Relaxed structures: I4/mmm In(101) on F-43m InAs(111)A

7 cells of In(101) on 4 of InAs(111)A, with [3-1-3] along [10-1]; the film is strained by −1.6% and −2.2% in the plane and +3.3% along its normal. The learned potential PET-MAD placed the film on the substrate, for up to three pairs of terminations. DFT then relaxed up to 6 Å on each side of the interface, with the rest of the substrate held and the rest of the film rigid, and the same atoms of each slab alone.

The interface (As28In63), relaxed in r2SCAN+rVV10:
91
Lattice="8.6093 0 0 -4.3047 7.4559 0 0 0 50.4" pbc="T T F"
As 4.307 2.415 6.837
As -2.089 6.244 6.836
As 2.097 6.245 6.837
In 2.574 3.971 8.013
In 6.053 3.959 8.005
In 4.309 6.977 8.005
In 0.003 7.455 8.002
As 0 0.017 10.597
As -2.137 3.715 10.601
As 2.136 3.714 10.603
As 0 7.451 10.632
In 2.167 1.229 11.485
In 6.443 1.23 11.485
In -0.002 4.984 11.486
In 4.304 4.97 11.496
As 2.152 1.243 14.121
As 6.457 1.243 14.121
As 0 4.971 14.121
As 4.305 4.971 14.121
In 0 2.485 14.999
In 4.305 2.485 14.999
In -2.152 6.213 14.999
In 2.152 6.213 14.999
As 0 2.485 17.636
As 4.305 2.485 17.636
As -2.152 6.213 17.636
As 2.152 6.213 17.636
In 0 0 18.514
In 4.305 0 18.514
In -2.152 3.728 18.514
In 2.152 3.728 18.514
As 0 0 21.15
As 4.305 0 21.15
As -2.152 3.728 21.15
As 2.152 3.728 21.15
In 2.152 1.243 22.029
In 6.457 1.243 22.029
In 0 4.971 22.029
In 4.305 4.971 22.029
As 2.152 1.243 24.665
As 6.457 1.243 24.665
As 0 4.971 24.665
As 4.305 4.971 24.665
In 4.306 2.483 25.539
In -2.152 6.211 25.523
In 2.148 6.215 25.542
In -0.007 2.486 25.563
As 4.301 2.442 28.174
As -0.073 2.472 28.213
As -2.188 6.197 28.154
As 2.108 6.21 28.178
In 2.135 3.697 28.961
In 4.275 7.423 29.118
In 6.395 3.752 29.187
In -0.06 7.414 29.152
In 6.152 1.287 31.354
As 2.179 3.788 31.634
In -3.845 7.239 31.942
In -2.447 4.421 32.117
In -0.766 7.166 32.075
In 0.031 2.644 32.608
In 2.025 6.121 32.907
In 3.981 2.517 33.09
In -0.57 5.272 34.602
In 4.646 6.513 34.834
In 2.861 0.733 35.244
In 5.602 3.612 35.407
In 2.367 4.194 35.377
In 5.991 0.306 35.456
In -0.125 2.162 35.462
In 8.185 0.604 38.034
In 5.11 1.669 38.034
In 2.035 2.734 38.034
In -1.039 3.799 38.034
In 4.495 4.864 38.034
In 1.421 5.93 38.034
In -1.654 6.995 38.034
In 1.405 0.953 40.772
In 6.94 2.018 40.772
In 3.865 3.083 40.772
In 0.79 4.148 40.772
In -2.284 5.213 40.772
In 3.25 6.278 40.772
In 0.176 7.343 40.772
In 6.306 0.243 43.533
In 3.231 1.309 43.533
In 0.156 2.374 43.533
In 5.691 3.439 43.533
In 2.616 4.504 43.533
In -0.459 5.569 43.533
In -3.534 6.634 43.533

The strained slab of I4/mmm In(101) alone (In35), relaxed in r2SCAN+rVV10:
35
Lattice="8.6093 0 0 -4.3047 7.4559 0 0 0 24" pbc="T T F"
In 0.985 1.053 6.66
In 6.518 2.118 6.659
In 3.444 3.183 6.661
In 0.369 4.248 6.661
In -2.705 5.314 6.66
In 2.829 6.378 6.659
In -0.245 7.443 6.662
In 5.98 0.258 9.343
In 2.904 1.323 9.344
In -0.171 2.388 9.343
In 5.364 3.453 9.343
In 2.289 4.519 9.343
In -0.785 5.583 9.344
In 4.749 6.648 9.343
In 7.878 0.581 11.988
In 4.804 1.646 11.988
In 1.729 2.711 11.988
In -1.346 3.776 11.988
In 4.189 4.841 11.988
In 1.114 5.906 11.988
In -1.961 6.971 11.988
In 1.099 0.929 14.726
In 6.633 1.994 14.726
In 3.559 3.06 14.726
In 0.484 4.125 14.726
In -2.591 5.19 14.726
In 2.944 6.255 14.726
In -0.131 7.32 14.726
In 5.999 0.22 17.487
In 2.924 1.285 17.487
In -0.15 2.35 17.487
In 5.384 3.416 17.487
In 2.309 4.481 17.487
In -0.765 5.546 17.487
In 4.769 6.611 17.487
